Relaxed structures from a DFT study of an O vacancy in a stack of amorphous Al2O3 between Mo(110) electrodes

They can include metastable forms and reference structures, such as a clean host or a free molecule. Learned potentials proposed many of the starting structures, and made any amorphous part.

A periodic cell (Al66Mo80O98), relaxed in r2SCAN:
244
Lattice="10.3305 0 0 -0.961 10.8722 0 0.2817 -0.5914 27.2371" pbc="T T T"
Mo 1.246 0.756 0.033
Mo 8.728 4.215 0.021
Mo 3.187 8.23 0.016
Mo 8.306 9.564 0.012
Mo 8.926 1.444 0.065
Mo 3.63 2.832 0.069
Mo 6.094 4.981 0.097
Mo 0.81 6.173 0.057
Mo 8.545 6.875 0.071
Mo 5.459 10.57 0.054
Mo 7.019 8.667 2.141
Mo 7.767 0.515 2.201
Mo 5.09 1.198 2.187
Mo 2.474 1.843 2.166
Mo -0.145 2.528 2.202
Mo 7.515 3.191 2.207
Mo 4.877 3.909 2.174
Mo 2.251 4.553 2.183
Mo -0.358 5.192 2.196
Mo 7.291 5.958 2.213
Mo 4.62 6.619 2.208
Mo 1.985 7.252 2.182
Mo -0.644 7.945 2.211
Mo 4.367 9.352 2.163
Mo 1.756 9.99 2.155
Mo -0.868 10.67 2.208
Mo 3.914 0.163 4.412
Mo 1.29 0.804 4.437
Mo 8.963 1.496 4.437
Mo 6.324 2.191 4.413
Mo 3.674 2.863 4.424
Mo 1.046 3.513 4.403
Mo 8.731 4.219 4.428
Mo 6.081 4.901 4.422
Mo 3.437 5.575 4.406
Mo 0.802 6.256 4.404
Mo 8.487 6.946 4.383
Mo 5.826 7.642 4.421
Mo 3.187 8.323 4.414
Mo 0.571 8.973 4.43
Mo 8.235 9.665 4.442
Mo 5.595 10.347 4.407
Mo 5.143 1.153 6.646
Mo 2.25 4.591 6.634
Mo -0.367 5.196 6.595
Mo 7.261 5.9 6.617
Mo 4.64 6.674 6.598
Mo -0.624 7.959 6.637
Mo 7.022 8.682 6.634
Mo 7.776 0.501 6.681
Mo 2.479 1.862 6.689
Mo -0.137 2.532 6.666
Mo 7.574 3.199 6.66
Mo 4.89 3.869 6.66
Mo 1.991 7.272 6.655
Mo 4.382 9.338 6.658
Mo 1.756 9.984 6.683
Mo -0.884 10.691 6.656
Mo 8.532 6.891 8.624
Mo 6.011 5.022 8.731
Mo 3.392 5.493 8.748
Mo 3.886 0.148 8.823
Mo 9.137 1.513 8.818
Mo 3.726 2.816 8.811
Mo 5.773 7.569 8.79
Mo 0.515 9.033 8.806
Mo 1.36 0.769 8.922
Mo 6.301 2.207 8.94
Mo 0.978 3.686 8.935
Mo 8.759 4.246 8.893
Mo 0.702 6.303 8.926
Mo 3.173 8.16 8.866
Mo 5.614 10.411 8.917
Mo 8.25 9.628 8.986
O 7.082 3.917 10.087
O 2.723 4.159 10.306
O 9.848 3.094 10.399
O 1.353 7.748 10.405
O 4.313 7.757 10.774
Al 7.845 0.445 10.986
Al 8.333 7.681 11.027
O 3.967 -0.192 11.064
O 1.18 1.101 11.088
Al 5.072 1.324 11.107
Al 4.408 9.5 11.146
Al -0.816 10.482 11.154
Al 5.334 6.485 11.467
O 5.18 4.713 11.707
Al 3.627 3.799 11.758
O 3.625 2.079 11.887
O 7.797 2.165 11.855
Al 6.85 3.946 11.856
Al 2.567 0.5 12
O 7.01 6.942 11.983
Al 9.332 3.034 12.103
Al 0.839 8.08 12.079
O 8.524 4.629 12.233
O 0.519 9.789 12.206
O 9.104 0.004 12.307
O 9.583 7.292 12.388
O 5.872 0.997 12.808
O 4.042 9.394 12.936
O 4.938 6.893 13.267
Al 9.074 5.851 13.35
O 6.363 3.436 13.549
O 3.253 4.135 13.479
O 1.898 7.606 13.504
Al 7.331 1.93 13.609
Al 6.65 7.282 13.717
Al 4.795 0.068 13.808
O 3.02 0.315 13.764
Al 3.663 7.953 13.798
O 9.154 2.701 13.887
Al 7.959 10.319 13.963
O 0.328 5.479 14.14
O 7.098 8.865 14.053
Al 4.845 3.736 14.408
Al 1.804 4.378 14.469
O 7.747 6.106 14.522
O 7.776 0.631 14.734
O 9.507 10.541 14.891
Al 1.22 6.843 15.012
Al 1.917 -0.133 15.075
O 1.081 3.026 15.192
O 5.261 5.178 15.332
O 4.597 2.333 15.368
O 4.365 10.486 15.382
O 2.485 5.674 15.463
Al 9.622 3.167 15.604
O 3.885 7.903 15.566
O 1.688 9.309 15.858
O 7.973 3.796 16.138
Al 6.925 5.374 16.116
Al 4.065 6.217 16.082
Al 6.921 -0.106 16.16
O 2.08 1.095 16.327
Al 9.883 -0.094 16.576
O 0.43 7.047 16.591
Al 3.526 9.447 16.643
O 7.459 9.848 16.644
Al 3.742 1.6 16.664
O 9.779 1.691 16.849
O 6.68 6.938 16.919
O 0.296 4.115 17.142
Al 1.366 2.627 17.153
O 6.794 1.243 17.316
Al 0.843 8.606 17.371
Al 7.051 2.977 17.522
O 5.213 9.54 17.55
O 4.23 0.226 17.623
Al 6.72 8.508 17.617
O -0.277 9.956 17.566
O 6.114 4.436 17.658
O 3.104 2.848 17.786
O 4.021 6.132 17.776
Al 0.322 5.696 17.867
O 2.615 8.612 18.076
Al 9.489 1.854 18.649
Al 5.735 0.338 18.679
O 8.277 3.085 18.841
Al 5.293 5.439 18.907
O 9.26 5.859 18.87
O 1.644 6.156 19.003
Al 3.228 7.124 19.014
O 9.365 0.199 19.139
O 0.809 2.276 19.062
O 0.307 8.343 19.154
O 5.477 2.119 19.31
O 7.314 8.551 19.301
Al 3.905 2.897 19.361
Al -0.556 9.877 19.417
Al 2.268 9.673 19.593
Al 8.325 4.675 19.66
O 4.951 7.101 19.76
O 3.905 4.578 19.874
O 1.886 -0.116 19.983
O 3.818 10.267 19.965
O 6.962 0.331 20.094
O 6.645 5.048 20.103
Al 0.868 7.078 20.354
Al 7.398 10.119 20.361
Al 1.514 1.543 20.52
Al 6.411 7.642 20.635
O 2.37 8.175 20.566
O 3.164 2.069 20.759
Al 6.441 1.906 20.925
O 9.045 9.838 21.137
O 9.222 4.635 21.261
Al 4.757 10.097 21.447
O 8.03 2.229 21.479
Al 3.205 5.01 21.47
O 6.293 9.187 21.474
O -0.362 7.469 21.599
O 5.505 3.281 21.674
O 1.929 6.167 21.679
O 0.515 2.016 21.947
Al 6.13 4.944 21.923
O 7.253 6.584 21.86
Al 9.352 3.051 22.095
Al 8.956 6.168 22.107
O 5.381 0.851 22.196
O 4.583 5.851 22.165
Al 4.11 2.398 22.322
Al 2.654 7.731 22.383
O 3.917 8.957 22.507
O 2.869 3.73 22.623
Al -0.454 9.079 22.587
O 1.363 -0.266 23.431
O 1.22 8.323 23.466
O 8.391 8.897 23.641
Al 0.647 1.33 23.663
O 9.257 3.532 23.783
O 6.159 4.722 23.769
O 8.893 6.169 23.856
O 9.259 0.972 24.041
Al 4.787 5.989 23.973
O 5.867 7.419 24.005
O 5.747 10.239 23.986
Al 5.478 0.715 24.117
O 4.342 2.162 24.079
O 3.326 7.158 24.089
Al 7.607 7.355 24.195
Al 4.612 8.781 24.216
Al 2.34 3.957 24.333
Al 7.476 10.3 24.255
O 1.146 5.333 24.449
O 6.709 1.982 24.706
O 1.438 2.492 24.722
Al 1.497 9.827 24.727
O 3.305 10.241 24.7
Al 5.462 3.427 24.871
O 3.896 4.677 24.913
Al 9.721 4.915 24.9
Al 1.666 7.046 24.899
Al 8.449 2.391 24.961
O 7.753 7.461 25.97
O 4.943 8.469 26.029
O 7.508 10.173 26.007
Mo 4.145 -0.341 27.105
Mo 1.265 2.83 27.071
Mo 3.745 5.013 27.129
Mo 0.866 8.415 27.142
Mo 6.557 1.727 27.17
Mo 6.087 7.056 27.219

A periodic cell (Al66Mo80O98), relaxed in r2SCAN:
244
Lattice="10.3305 0 0 -0.961 10.8722 0 0.2817 -0.5914 27.2371" pbc="T T T"
Mo 1.252 0.731 0.031
Mo 8.734 4.192 0.038
Mo 3.19 8.204 0.011
Mo 8.311 9.54 -0.003
Mo 5.456 10.549 0.049
Mo 8.932 1.413 0.066
Mo 3.634 2.811 0.075
Mo 6.091 4.958 0.099
Mo 0.819 6.147 0.056
Mo 8.542 6.853 0.067
Mo 7.019 8.642 2.135
Mo 7.769 0.495 2.197
Mo 5.097 1.177 2.19
Mo 2.48 1.818 2.164
Mo -0.139 2.504 2.203
Mo 7.516 3.171 2.21
Mo 4.879 3.888 2.178
Mo 2.258 4.531 2.187
Mo -0.356 5.17 2.194
Mo 7.294 5.938 2.213
Mo 4.623 6.595 2.208
Mo 1.993 7.227 2.182
Mo -0.636 7.921 2.202
Mo 4.372 9.328 2.159
Mo 1.762 9.967 2.154
Mo -0.864 10.644 2.203
Mo 3.92 0.137 4.403
Mo 1.297 0.776 4.433
Mo 8.966 1.475 4.433
Mo 6.323 2.175 4.416
Mo 3.677 2.841 4.429
Mo 1.052 3.489 4.396
Mo 8.731 4.199 4.424
Mo 6.082 4.882 4.43
Mo 3.446 5.548 4.419
Mo 0.81 6.226 4.405
Mo 8.479 6.927 4.38
Mo 5.828 7.619 4.419
Mo 3.198 8.291 4.421
Mo 0.578 8.945 4.423
Mo 8.239 9.641 4.431
Mo 5.6 10.325 4.407
Mo 5.148 1.131 6.647
Mo -0.135 2.504 6.644
Mo -0.366 5.19 6.572
Mo 7.266 5.889 6.616
Mo 4.656 6.625 6.634
Mo -0.618 7.934 6.626
Mo 7.029 8.652 6.63
Mo -0.874 10.661 6.634
Mo 7.78 0.484 6.669
Mo 2.495 1.831 6.678
Mo 7.563 3.202 6.662
Mo 4.902 3.859 6.701
Mo 2.263 4.563 6.652
Mo 2.003 7.247 6.662
Mo 4.387 9.309 6.651
Mo 1.767 9.957 6.676
Mo 8.527 6.869 8.63
Mo 3.904 0.112 8.838
Mo 9.158 1.468 8.798
Mo 3.729 2.787 8.848
Mo 8.797 4.246 8.844
Mo 3.366 5.451 8.778
Mo 5.787 7.583 8.753
Mo 0.52 8.996 8.784
Mo 1.366 0.727 8.907
Mo 6.266 2.112 8.942
Mo 0.986 3.633 8.875
Mo 5.988 4.95 8.902
Mo 0.696 6.283 8.923
Mo 3.191 8.153 8.87
Mo 5.657 10.407 8.914
Mo 8.254 9.623 8.955
O 7.207 3.712 9.981
O 9.808 3.056 10.252
O 2.673 4.003 10.278
O 1.355 7.731 10.379
O 4.4 7.795 10.755
O 3.99 -0.178 11.05
O 1.187 1.008 11.021
Al 8.335 7.746 11.028
Al 7.797 0.595 11.059
Al 9.466 10.443 11.137
Al 4.918 1.487 11.188
O 5.584 5.008 11.204
Al 4.466 9.565 11.167
Al 5.367 6.637 11.646
Al 6.986 4.014 11.745
O 8.021 2.247 11.923
Al 2.542 0.362 12.011
O 3.395 2.013 12.001
Al 2.34 3.427 11.966
O 6.976 7.298 12.061
Al 0.849 8.036 12.066
Al 9.677 3.235 12.17
O 8.598 4.745 12.15
O 0.48 9.743 12.187
O 9.049 -0.101 12.278
O 9.557 7.342 12.368
O 5.89 1.095 12.729
O 4.146 9.471 12.95
O 6.296 3.558 13.38
O 3.158 4.197 13.437
Al 9.033 5.92 13.375
O 4.93 6.917 13.37
O 1.945 7.612 13.424
Al 7.431 2.154 13.631
O 3.042 0.134 13.766
Al 4.849 0.213 13.849
Al 6.636 7.409 13.818
Al 3.648 8.044 13.799
O 9.089 2.95 14.018
Al 7.892 10.378 13.968
Al 4.739 3.735 14.241
O 0.205 5.707 14.277
O 6.989 8.976 14.299
Al 1.642 4.533 14.378
O 7.653 6.13 14.51
O 7.764 0.752 14.697
O 10.399 -0.276 14.862
Al 1.852 -0.272 14.995
O 4.573 2.187 15.096
Al 1.159 7.099 15.097
O 1.085 3.181 15.306
O 5.159 5.104 15.339
O 2.379 5.795 15.444
O 4.433 10.462 15.38
O 3.852 7.956 15.577
O 1.287 8.967 15.642
Al 9.592 3.299 15.712
Al 3.97 6.213 16.035
Al 6.987 -0.049 16.122
Al 6.832 5.352 16.116
O 2.071 1.01 16.209
O 7.91 3.841 16.246
Al 3.73 1.563 16.499
Al 9.921 -0.037 16.577
O 0.314 6.985 16.732
Al 3.705 9.431 16.707
O 7.49 9.924 16.71
O 9.809 1.729 16.882
O 6.743 6.913 16.985
Al 1.364 2.632 17.085
O 6.805 1.262 17.305
O 0.188 4.092 17.277
Al 0.747 8.571 17.393
O 4.266 0.241 17.517
Al 6.987 2.988 17.634
Al 6.786 8.521 17.631
O 5.264 9.527 17.608
O -0.267 10.002 17.602
O 3.131 2.816 17.659
O 6.004 4.418 17.679
O 4.054 6.245 17.736
Al 0.397 5.671 17.927
O 2.562 8.675 17.997
Al 5.72 0.343 18.643
Al 9.528 1.921 18.679
O 8.278 3.143 18.913
Al 5.292 5.522 18.876
O 1.743 6.175 18.977
Al 3.238 7.198 18.998
O 0.859 2.308 19.082
O 9.372 0.271 19.206
Al 3.937 2.921 19.25
O 9.573 5.896 19.246
O 0.339 8.41 19.205
O 5.528 2.151 19.253
O 7.374 8.558 19.319
Al -0.57 9.932 19.458
Al 2.178 9.637 19.6
Al 8.383 4.731 19.727
O 3.944 4.587 19.821
O 4.952 7.155 19.762
O 3.739 10.284 19.911
O 1.873 -0.086 20.043
O 6.915 0.293 20.048
O 6.702 5.217 20.064
Al 0.771 6.983 20.294
Al 7.391 10.15 20.386
Al 1.558 1.588 20.535
O 2.378 8.136 20.535
Al 6.443 7.635 20.634
O 3.224 2.111 20.689
Al 6.488 1.872 20.899
O 9.028 9.832 21.166
O 9.081 4.56 21.388
Al 3.209 5.015 21.406
Al 4.711 10.078 21.379
O 8.091 2.018 21.509
O 6.267 9.19 21.459
O 5.616 3.291 21.629
O -0.363 7.45 21.628
O 1.898 6.128 21.656
Al 6.162 4.978 21.914
O 7.265 6.615 21.939
O 0.554 2.026 21.978
Al 9.324 2.962 22.147
O 4.589 5.842 22.132
O 5.385 0.846 22.151
Al 8.968 6.15 22.161
Al 4.175 2.421 22.256
Al 2.628 7.711 22.341
O 3.886 8.958 22.485
O 2.914 3.731 22.575
Al -0.464 9.058 22.591
O 1.366 -0.289 23.441
O 1.215 8.303 23.471
O 8.383 8.872 23.649
Al 0.669 1.309 23.679
O 9.25 3.485 23.825
O 6.151 4.723 23.762
Al 4.767 5.976 23.947
O 8.901 6.146 23.902
O 4.369 2.169 24.023
O 5.84 7.409 24.012
O 5.743 10.229 23.982
Al 5.481 0.707 24.075
O 9.279 0.946 24.062
O 3.312 7.135 24.058
Al 7.584 7.326 24.172
Al 4.599 8.776 24.192
Al 7.473 10.279 24.248
Al 2.357 3.939 24.275
O 1.149 5.299 24.439
O 6.709 1.96 24.712
O 1.469 2.483 24.723
Al 1.505 9.805 24.713
O 3.304 10.241 24.689
Al 5.466 3.419 24.858
O 3.889 4.661 24.905
Al 9.731 4.879 24.915
Al 1.661 7.019 24.873
Al 8.451 2.348 24.991
O 7.742 7.436 25.962
O 4.925 8.463 26.023
O 7.504 10.15 26.005
Mo 4.147 -0.363 27.095
Mo 1.275 2.807 27.064
Mo 3.75 4.99 27.121
Mo 0.868 8.385 27.14
Mo 6.556 1.702 27.17
Mo 6.086 7.04 27.21

A periodic cell (Al66Mo80O98), relaxed in r2SCAN:
244
Lattice="10.3305 0 0 -0.961 10.8722 0 0.2817 -0.5914 27.2371" pbc="T T T"
Mo 1.234 0.758 0.034
Mo 8.718 4.217 0.037
Mo 3.175 8.24 0.012
Mo 8.289 9.565 0.009
Mo 5.44 10.564 0.048
Mo 8.911 1.439 0.069
Mo 3.617 2.836 0.07
Mo 6.078 4.982 0.097
Mo 0.799 6.181 0.06
Mo 8.528 6.878 0.072
Mo 7.004 8.671 2.139
Mo 7.752 0.518 2.2
Mo 5.077 1.2 2.184
Mo 2.46 1.846 2.166
Mo -0.156 2.53 2.206
Mo 7.499 3.194 2.21
Mo 4.863 3.913 2.174
Mo 2.237 4.557 2.183
Mo -0.373 5.196 2.197
Mo 7.275 5.963 2.213
Mo 4.605 6.623 2.205
Mo 1.971 7.257 2.182
Mo -0.659 7.948 2.209
Mo 4.353 9.356 2.162
Mo 1.741 9.993 2.153
Mo -0.881 10.671 2.206
Mo 3.901 0.171 4.412
Mo 1.278 0.811 4.437
Mo 8.951 1.503 4.436
Mo 6.311 2.199 4.414
Mo 3.662 2.87 4.424
Mo 1.035 3.519 4.403
Mo 8.718 4.226 4.429
Mo 6.068 4.909 4.423
Mo 3.425 5.582 4.407
Mo 0.79 6.263 4.403
Mo 8.474 6.954 4.382
Mo 5.813 7.649 4.421
Mo 3.175 8.33 4.414
Mo 0.559 8.981 4.429
Mo 8.222 9.673 4.441
Mo 5.581 10.354 4.407
Mo 5.133 1.163 6.648
Mo 2.242 4.601 6.636
Mo -0.376 5.206 6.595
Mo 7.25 5.91 6.615
Mo 4.629 6.684 6.6
Mo -0.635 7.971 6.633
Mo 7.011 8.693 6.632
Mo 7.765 0.514 6.681
Mo 2.469 1.873 6.691
Mo -0.145 2.542 6.667
Mo 7.564 3.21 6.663
Mo 4.88 3.88 6.662
Mo 1.981 7.282 6.655
Mo 4.372 9.348 6.657
Mo 1.747 9.996 6.683
Mo 9.434 10.704 6.654
Mo 8.522 6.902 8.617
Mo 6.003 5.034 8.733
Mo 3.886 0.165 8.827
Mo 9.135 1.532 8.82
Mo 3.721 2.833 8.815
Mo 3.385 5.503 8.754
Mo 5.768 7.586 8.789
Mo 0.502 9.052 8.8
Mo 1.359 0.784 8.926
Mo 6.294 2.225 8.95
Mo 0.973 3.703 8.943
Mo 8.749 4.259 8.896
Mo 0.695 6.312 8.917
Mo 3.167 8.175 8.866
Mo 5.614 10.424 8.912
Mo 8.245 9.643 8.983
O 7.076 3.939 10.097
O 2.72 4.158 10.319
O 9.853 3.119 10.409
O 1.348 7.779 10.376
O 4.299 7.775 10.776
Al 7.833 0.497 10.98
Al 8.33 7.707 11.015
O 3.977 -0.171 11.072
O 1.196 1.108 11.092
Al 5.061 1.359 11.123
Al 4.425 9.522 11.137
Al -0.818 10.501 11.151
Al 5.32 6.49 11.45
O 5.166 4.718 11.718
Al 3.599 3.821 11.792
O 7.809 2.214 11.875
Al 6.852 3.978 11.868
Al 2.579 0.502 12.014
O 3.621 2.097 11.95
O 6.996 6.974 11.96
Al 9.341 3.086 12.114
Al 0.849 8.09 12.057
O 8.528 4.676 12.242
O 0.512 9.801 12.222
O 9.089 0.025 12.287
O 9.574 7.33 12.373
O 5.896 1.028 12.81
O 4.114 9.415 12.932
O 4.939 6.889 13.261
Al 9.077 5.901 13.366
O 1.945 7.589 13.411
O 3.224 4.207 13.511
Al 7.338 1.978 13.62
O 6.369 3.48 13.569
Al 6.64 7.308 13.689
Al 4.847 0.077 13.818
O 3.063 0.237 13.77
Al 3.671 7.966 13.752
O 9.188 2.757 13.902
Al 7.936 10.339 13.936
O 7.071 8.89 14.06
O 0.307 5.595 14.186
Al 4.829 3.763 14.408
Al 1.773 4.526 14.505
O 7.718 6.135 14.512
O 7.796 0.674 14.731
O 10.43 -0.304 14.848
Al 1.879 -0.266 14.982
Al 1.193 7.096 15.065
O 1.133 3.109 15.231
O 4.604 2.31 15.308
O 5.239 5.207 15.349
O 4.428 10.479 15.393
O 2.437 5.826 15.496
O 3.906 7.968 15.543
Al 9.645 3.219 15.619
O 1.34 8.968 15.626
Al 6.924 5.386 16.106
Al 4.041 6.268 16.067
Al 6.985 -0.07 16.16
O 2.087 0.984 16.237
O 7.985 3.822 16.153
Al 9.928 -0.078 16.551
Al 3.732 1.55 16.578
O 7.501 9.864 16.646
O 0.32 6.965 16.672
Al 3.713 9.424 16.708
O 9.828 1.699 16.849
O 6.806 6.917 16.997
Al 1.364 2.583 17.106
O 0.259 4.075 17.19
O 6.842 1.257 17.327
Al 0.765 8.542 17.374
Al 7.066 2.997 17.544
O 4.28 0.211 17.555
O 6.095 4.428 17.648
Al 6.812 8.511 17.641
O 5.291 9.527 17.595
O -0.263 9.964 17.575
O 3.099 2.787 17.724
O 4.097 6.228 17.758
Al 0.408 5.646 17.887
O 2.583 8.645 17.985
Al 5.736 0.349 18.676
Al 9.515 1.874 18.659
O 8.315 3.134 18.851
Al 5.331 5.478 18.888
O 1.746 6.159 18.946
Al 3.256 7.166 19.017
O 0.836 2.273 19.072
O 9.368 0.222 19.162
O 9.563 5.854 19.181
O 0.331 8.365 19.172
O 5.494 2.119 19.289
Al 3.916 2.897 19.3
O 7.382 8.556 19.329
Al -0.562 9.891 19.435
Al 2.213 9.63 19.582
Al 8.399 4.691 19.726
O 3.946 4.575 19.827
O 4.985 7.124 19.771
O 3.774 10.256 19.922
O 1.884 -0.113 20.004
O 6.936 0.301 20.071
O 6.708 5.114 20.077
Al 0.776 6.961 20.276
Al 7.405 10.143 20.389
Al 1.536 1.552 20.533
O 2.387 8.12 20.512
O 3.19 2.088 20.723
Al 6.445 7.646 20.651
Al 6.463 1.88 20.916
O 9.048 9.837 21.154
O 9.144 4.576 21.372
Al 3.211 5 21.42
Al 4.726 10.077 21.407
O 8.077 2.098 21.466
O 6.285 9.195 21.474
O 1.9 6.12 21.633
O -0.366 7.446 21.603
O 5.57 3.28 21.651
Al 6.152 4.958 21.918
O 7.262 6.592 21.904
O 0.539 2.008 21.971
Al 9.334 2.979 22.146
O 4.584 5.836 22.136
O 5.379 0.842 22.166
Al 8.966 6.152 22.155
Al 4.145 2.406 22.287
Al 2.626 7.702 22.336
O 3.889 8.943 22.479
O 2.896 3.727 22.592
Al -0.454 9.053 22.59
O 1.363 -0.288 23.442
O 1.211 8.303 23.447
O 8.382 8.88 23.641
Al 0.661 1.308 23.682
O 9.24 3.499 23.821
O 6.149 4.719 23.764
O 8.89 6.158 23.896
O 9.265 0.956 24.044
O 4.354 2.16 24.046
Al 4.768 5.976 23.951
O 5.843 7.409 24
O 5.738 10.227 23.976
Al 5.475 0.704 24.098
O 3.307 7.135 24.054
Al 7.585 7.341 24.19
Al 4.592 8.773 24.193
Al 7.468 10.285 24.247
Al 2.343 3.949 24.294
O 1.137 5.313 24.428
O 6.705 1.965 24.706
O 1.451 2.489 24.721
Al 1.499 9.804 24.72
O 3.299 10.233 24.682
Al 5.458 3.419 24.866
O 3.886 4.664 24.906
Al 9.722 4.893 24.916
Al 1.658 7.028 24.879
Al 8.444 2.36 24.991
O 7.731 7.461 25.969
O 4.924 8.466 26.017
O 7.491 10.172 26.004
Mo 4.129 -0.34 27.103
Mo 1.255 2.832 27.073
Mo 3.73 5.013 27.128
Mo 0.854 8.412 27.132
Mo 6.54 1.726 27.17
Mo 6.069 7.057 27.215
